Relaxed structures: P-3m1 HfS2(0001) on P42/ncm AuI(001)

5 cells of HfS2(0001) on 3 of AuI(001), with [1-100] along [110]; the film is strained by +0.0% and −3.8% in the plane and +1.3% along its normal. The learned potential PET-MAD placed the film on the substrate, for up to three pairs of terminations. DFT then relaxed up to 6 Å on each side of the interface, with the rest of the substrate held and the rest of the film rigid, and the same atoms of each slab alone.

The interface (18 Au, 20 Hf, 18 I and 40 S atoms), relaxed in r2SCAN+rVV10:
96
Lattice="4.2777 4.2777 0 -8.5554 4.2777 0 0 0 56" pbc="T T F"
I -4.277 2.143 6.798
I 0 2.143 6.798
I -4.277 6.42 6.798
Au 1.066 1.072 8.962
Au -5.343 3.21 8.964
Au -1.066 3.21 8.964
Au -3.211 5.349 8.962
Au 1.066 5.349 8.962
Au -5.343 7.488 8.964
I -6.416 4.278 11.124
I -2.139 4.278 11.124
I 2.139 4.278 11.124
I -4.278 2.139 13.831
I 0 2.139 13.831
I -4.278 6.417 13.831
Au -1.069 1.069 15.977
Au -3.208 3.208 15.977
Au 1.069 3.208 15.977
Au -5.347 5.347 15.977
Au -1.069 5.347 15.977
Au -3.208 7.486 15.977
I -6.416 4.278 18.123
I -2.139 4.278 18.123
I 2.139 4.278 18.123
I 0.004 2.123 20.845
I -4.273 6.409 20.825
I -0.001 6.405 20.845
Au -5.35 3.199 22.991
Au -1.077 3.198 22.983
Au -7.481 5.329 22.992
Au -3.209 5.331 22.972
Au 1.075 5.324 22.984
Au -5.347 7.47 22.975
I 2.141 4.246 25.131
I -6.402 4.276 25.146
I -2.158 4.262 25.128
S -1.73 1.373 28.448
S 1.69 2.225 28.431
S -4.288 3.926 28.433
S -3.439 7.352 28.429
S -0.863 4.785 28.45
Hf 0.256 0.778 29.902
Hf -2.309 3.35 29.923
Hf 1.114 4.203 29.921
Hf -4.881 5.91 29.893
Hf -1.456 6.769 29.904
S -3.755 1.911 31.382
S -0.325 2.759 31.381
S 3.1 3.614 31.373
S -6.317 4.476 31.369
S -2.901 5.337 31.373
S -1.78 1.312 34.367
S 1.642 2.167 34.367
S -4.346 3.879 34.367
S -0.924 4.734 34.367
S -3.491 7.301 34.367
Hf 0.205 0.731 35.836
Hf -2.362 3.298 35.836
Hf 1.06 4.153 35.836
Hf -4.928 5.865 35.836
Hf -1.506 6.72 35.836
S -0.38 2.716 37.303
S 3.042 3.572 37.303
S -6.369 4.427 37.303
S -2.946 5.283 37.303
S 0.476 6.138 37.303
S -1.78 1.312 40.328
S 1.642 2.167 40.328
S -4.346 3.879 40.328
S -0.924 4.734 40.328
S -3.491 7.301 40.328
Hf 0.205 0.731 41.796
Hf -2.362 3.298 41.796
Hf 1.06 4.153 41.796
Hf -4.928 5.865 41.796
Hf -1.506 6.72 41.796
S -0.38 2.716 43.263
S 3.042 3.572 43.263
S -6.369 4.427 43.263
S -2.946 5.283 43.263
S 0.476 6.138 43.263
S -1.82 1.273 46.274
S 1.603 2.128 46.274
S -4.386 3.839 46.274
S -0.964 4.695 46.274
S -3.531 7.261 46.274
Hf 0.162 0.684 47.739
Hf -2.405 3.251 47.739
Hf 1.017 4.106 47.739
Hf -4.972 5.818 47.739
Hf -1.549 6.673 47.739
S -0.422 2.673 49.209
S 3 3.528 49.209
S -6.411 4.384 49.209
S -2.988 5.239 49.209
S 0.434 6.095 49.209

The strained slab of P-3m1 HfS2(0001) alone (20 Hf and 40 S atoms), relaxed in r2SCAN+rVV10:
60
Lattice="4.2777 4.2777 0 -8.5554 4.2777 0 0 0 34.56" pbc="T T F"
S -1.722 1.362 6.891
S 1.702 2.215 6.889
S -4.288 3.925 6.892
S -0.868 4.78 6.892
S -3.432 7.347 6.891
Hf 0.261 0.77 8.357
Hf -2.304 3.337 8.367
Hf 1.117 4.192 8.357
Hf -4.87 5.904 8.361
Hf -1.448 6.761 8.361
S -3.748 1.901 9.826
S -0.323 2.757 9.826
S 3.097 3.614 9.824
S -6.314 4.47 9.825
S -2.892 5.325 9.827
S -1.785 1.305 12.829
S 1.637 2.161 12.829
S -4.351 3.872 12.829
S -0.929 4.728 12.829
S -3.496 7.294 12.829
Hf 0.2 0.725 14.297
Hf -2.366 3.291 14.297
Hf 1.056 4.147 14.297
Hf -4.933 5.858 14.297
Hf -1.511 6.713 14.297
S -0.385 2.71 15.765
S 3.038 3.565 15.765
S -6.373 4.421 15.765
S -2.951 5.276 15.765
S 0.471 6.132 15.765
S -1.785 1.305 18.789
S 1.637 2.161 18.789
S -4.351 3.872 18.789
S -0.929 4.728 18.789
S -3.496 7.294 18.789
Hf 0.2 0.725 20.258
Hf -2.366 3.291 20.258
Hf 1.056 4.147 20.258
Hf -4.933 5.858 20.258
Hf -1.511 6.713 20.258
S -0.385 2.71 21.725
S 3.038 3.565 21.725
S -6.373 4.421 21.725
S -2.951 5.276 21.725
S 0.471 6.132 21.725
S -1.824 1.266 24.736
S 1.598 2.121 24.736
S -4.391 3.833 24.736
S -0.969 4.688 24.736
S -3.535 7.255 24.736
Hf 0.157 0.678 26.201
Hf -2.41 3.244 26.201
Hf 1.012 4.1 26.201
Hf -4.976 5.811 26.201
Hf -1.554 6.666 26.201
S -0.427 2.666 27.671
S 2.996 3.522 27.671
S -6.415 4.377 27.671
S -2.993 5.233 27.671
S 0.429 6.088 27.671
